Relaxed structures: P213 RhSi(111) on Fm-3m Co2MnSi(111)

1 cell of RhSi(111) on 3 of Co2MnSi(111), with [1-10] along [1-21]; the film is strained by +3.2% and +3.2% in the plane and −1.0% along its normal. The learned potential PET-MAD placed the film on the substrate, for up to three pairs of terminations. DFT then relaxed up to 6 Å on each side of the interface, with the rest of the substrate held and the rest of the film rigid, and the same atoms of each slab alone.

The interface (24 Co, 12 Mn, 20 Rh and 32 Si atoms), relaxed in r2SCAN+rVV10:
88
Lattice="0 6.8255 0 -5.9111 -3.4128 0 0 0 38.4" pbc="T T F"
Co -3.941 0 6.726
Co 0 0 6.726
Co -1.97 3.413 6.726
Si -3.941 -2.275 7.53
Si -1.97 1.138 7.53
Si 0 4.55 7.53
Co -1.97 -1.138 8.335
Co -3.941 2.275 8.335
Co 0 2.275 8.335
Mn -3.941 0 9.139
Mn 0 0 9.139
Mn -1.97 3.413 9.139
Co -3.941 -2.275 9.943
Co -1.97 1.138 9.943
Co 0 4.55 9.943
Si -1.97 -1.138 10.748
Si -3.941 2.275 10.748
Si 0 2.275 10.748
Co -3.941 0 11.552
Co 0 0 11.552
Co -1.97 3.413 11.552
Mn -3.941 -2.275 12.357
Mn -1.97 1.138 12.357
Mn 0 4.55 12.357
Co -1.97 -1.138 13.161
Co -3.941 2.275 13.161
Co 0 2.275 13.161
Si -5.909 -3.406 13.958
Si -3.935 -0.005 13.958
Si -1.977 3.411 13.959
Co 0 4.551 14.74
Co -3.941 -2.275 14.783
Co -1.971 1.138 14.768
Mn -1.962 -1.133 15.58
Mn -3.941 2.266 15.58
Mn -0.009 2.281 15.58
Co -5.9 -3.401 16.389
Co -3.935 -0.014 16.389
Co -1.987 3.416 16.389
Si -0.001 4.55 17.058
Si -3.942 -2.274 17.176
Si -1.971 1.139 17.171
Co -3.984 2.141 18.008
Co -0.097 2.381 18.009
Co -1.833 5.719 18.008
Mn -5.724 -3.266 18.834
Mn -3.907 -0.236 18.834
Mn -2.195 3.505 18.834
Rh -1.97 1.141 19.734
Si -0.001 4.55 19.676
Rh -5.41 -1.222 20.692
Rh -4.118 2.751 20.691
Rh -2.293 5.3 20.693
Si -0.544 0.041 21.443
Si -3.634 0.453 21.443
Si -1.732 2.923 21.443
Si -3.941 -2.275 22.331
Rh 0 4.551 22.268
Rh -2.098 -0.572 23.307
Rh -0.427 1.883 23.307
Rh -3.388 2.105 23.306
Si -4.544 0.036 24.079
Si -5.641 2.875 24.078
Si -1.641 3.917 24.078
Rh -3.943 -2.273 24.764
Si -1.972 1.138 25.002
Rh -4.408 1.953 25.958
Rh -0.048 2.842 25.959
Rh -1.46 5.446 25.957
Si -5.577 -2.886 26.728
Si -3.655 -0.56 26.73
Si -2.605 3.445 26.732
Rh -1.974 1.137 27.361
Si -0.002 4.552 27.65
Rh -5.405 -1.413 28.613
Rh -3.962 2.855 28.612
Rh -2.465 5.384 28.612
Si -0.675 0.026 29.385
Si -3.581 0.569 29.39
Si -1.661 2.816 29.386
Rh 0 4.549 29.985
Si -3.944 -2.271 30.49
Rh -2.145 -0.724 31.266
Rh -0.271 1.924 31.269
Rh -3.5 2.226 31.268
Si -4.373 -0.025 31.837
Si -5.668 3.057 31.836
Si -1.78 3.806 31.836

The strained slab of P213 RhSi(111) alone (20 Rh and 20 Si atoms), relaxed in r2SCAN+rVV10:
40
Lattice="0 6.8255 0 -5.9111 -3.4128 0 0 0 25.6" pbc="T T F"
Rh -1.964 1.141 6.811
Si -0.003 4.553 6.94
Rh -5.266 -1.1 7.656
Rh -4.287 2.813 7.657
Rh -2.261 5.121 7.657
Si -0.601 0.05 8.312
Si -3.59 0.499 8.311
Si -1.708 2.868 8.312
Si -3.939 -2.273 9.286
Rh 0 4.548 9.337
Rh -2.118 -0.552 10.216
Rh -0.43 1.852 10.215
Rh -3.358 2.116 10.216
Si -4.515 0.036 11.023
Si -5.652 2.898 11.022
Si -1.653 3.892 11.024
Rh -3.941 -2.273 11.689
Si -1.969 1.137 11.93
Rh -4.405 1.952 12.886
Rh -0.046 2.842 12.887
Rh -1.457 5.446 12.885
Si -5.574 -2.886 13.656
Si -3.652 -0.561 13.657
Si -2.602 3.445 13.66
Rh -1.971 1.137 14.289
Si 0.001 4.552 14.578
Rh -5.402 -1.413 15.541
Rh -3.959 2.854 15.54
Rh -2.462 5.383 15.54
Si -0.672 0.026 16.313
Si -3.578 0.568 16.318
Si -1.658 2.816 16.314
Rh -5.909 1.135 16.913
Si -3.942 -2.272 17.418
Rh -2.142 -0.724 18.194
Rh -0.268 1.924 18.197
Rh -3.497 2.226 18.196
Si -4.37 -0.026 18.764
Si -5.665 3.057 18.764
Si -1.778 3.805 18.763

The interface (24 Co, 12 Mn, 20 Rh and 32 Si atoms), relaxed in r2SCAN+rVV10:
88
Lattice="0 6.8255 0 -5.9111 -3.4128 0 0 0 40.32" pbc="T T F"
Co -3.941 0 7.37
Co 0 0 7.37
Co -1.97 3.413 7.37
Si -3.941 -2.275 8.174
Si -1.97 1.138 8.174
Si 0 4.55 8.174
Co -1.97 -1.138 8.979
Co -3.941 2.275 8.979
Co 0 2.275 8.979
Mn -3.941 0 9.783
Mn 0 0 9.783
Mn -1.97 3.413 9.783
Co -3.941 -2.275 10.587
Co -1.97 1.138 10.587
Co 0 4.55 10.587
Si -1.97 -1.138 11.392
Si -3.941 2.275 11.392
Si 0 2.275 11.392
Co -3.941 0 12.196
Co 0 0 12.196
Co -1.97 3.413 12.196
Mn -3.941 -2.275 13.001
Mn -1.97 1.138 13.001
Mn 0 4.55 13.001
Co -1.97 -1.138 13.805
Co -3.941 2.275 13.805
Co 0 2.275 13.805
Si -3.929 -0.001 14.609
Si -0.005 0.011 14.609
Si -1.977 3.403 14.61
Co -3.941 -2.275 15.414
Co -1.971 1.138 15.438
Co 0 4.552 15.364
Mn -5.903 -1.127 16.221
Mn -3.952 2.277 16.221
Mn -1.966 5.677 16.222
Co -3.91 -0.001 17.065
Co -0.015 0.028 17.063
Co -1.987 3.387 17.065
Si 0 4.551 17.642
Si -3.941 -2.274 17.804
Si -1.971 1.139 17.859
Co -5.811 -0.999 18.63
Co -4.111 2.295 18.628
Co -1.902 5.534 18.63
Mn -3.625 0.11 19.591
Mn -0.251 0.221 19.589
Mn -2.035 3.087 19.59
Si -0.002 4.552 20.277
Rh -4.094 2.661 21.248
Rh -5.504 -1.199 21.25
Rh -2.23 5.368 21.25
Si -0.496 0.025 22.099
Si -3.675 0.42 22.099
Si -1.743 2.976 22.099
Si -3.942 -2.273 22.878
Rh 0 4.553 22.916
Rh -2.136 -0.56 23.894
Rh -0.414 1.849 23.893
Rh -3.362 2.136 23.891
Si -4.536 0.035 24.682
Si -5.641 2.883 24.68
Si -1.646 3.915 24.68
Rh -3.941 -2.273 25.347
Si -1.972 1.143 25.603
Rh -4.406 1.954 26.544
Rh -0.046 2.843 26.545
Rh -1.458 5.447 26.543
Si -5.575 -2.885 27.314
Si -3.653 -0.559 27.316
Si -2.603 3.446 27.318
Rh -1.972 1.138 27.962
Si 0 4.552 28.241
Rh -5.412 -1.425 29.206
Rh -2.47 -1.426 29.205
Rh -3.942 2.859 29.206
Si -0.651 0.029 30.013
Si -3.584 0.555 30.016
Si -1.668 2.832 30.02
Rh -5.908 1.138 30.547
Si -3.939 -2.269 30.881
Rh -1.929 -0.611 31.894
Rh -3.503 1.989 31.898
Rh -0.464 2.053 31.903
Si -4.409 -0.052 32.591
Si -5.623 3.04 32.597
Si -1.782 3.851 32.599
Rh -3.936 -2.271 33.123

The strained slab of P213 RhSi(111) alone (20 Rh and 20 Si atoms), relaxed in r2SCAN+rVV10:
40
Lattice="0 6.8255 0 -5.9111 -3.4128 0 0 0 25.6" pbc="T T F"
Si -5.9 1.139 6.563
Rh -5.396 -1.227 7.287
Rh -4.094 2.76 7.288
Rh -2.288 5.311 7.293
Si -0.532 0.014 7.923
Si -3.646 0.477 7.922
Si -1.69 2.939 7.919
Si -3.929 4.554 8.889
Rh -5.898 1.144 8.963
Rh -2.138 -0.547 9.861
Rh -0.404 1.83 9.858
Rh -3.329 2.145 9.861
Si -4.496 0.04 10.64
Si -5.644 2.909 10.639
Si -1.644 3.891 10.639
Rh -3.93 4.555 11.315
Si -1.957 1.143 11.558
Rh -4.393 1.955 12.504
Rh -0.034 2.844 12.504
Rh -1.445 5.449 12.502
Si -5.562 -2.883 13.274
Si -3.64 -0.558 13.275
Si -2.59 3.447 13.277
Rh -1.959 1.14 13.921
Si -5.899 1.141 14.2
Rh -5.399 -1.424 15.166
Rh -3.929 2.861 15.165
Rh -2.457 5.401 15.164
Si -0.638 0.031 15.973
Si -3.572 0.556 15.976
Si -1.656 2.834 15.979
Rh -5.895 1.139 16.507
Si -3.927 4.558 16.841
Rh -1.916 -0.61 17.854
Rh -3.49 1.991 17.857
Rh -0.451 2.054 17.863
Si -4.397 -0.051 18.551
Si -5.61 3.041 18.557
Si -1.769 3.853 18.558
Rh -3.923 4.555 19.082
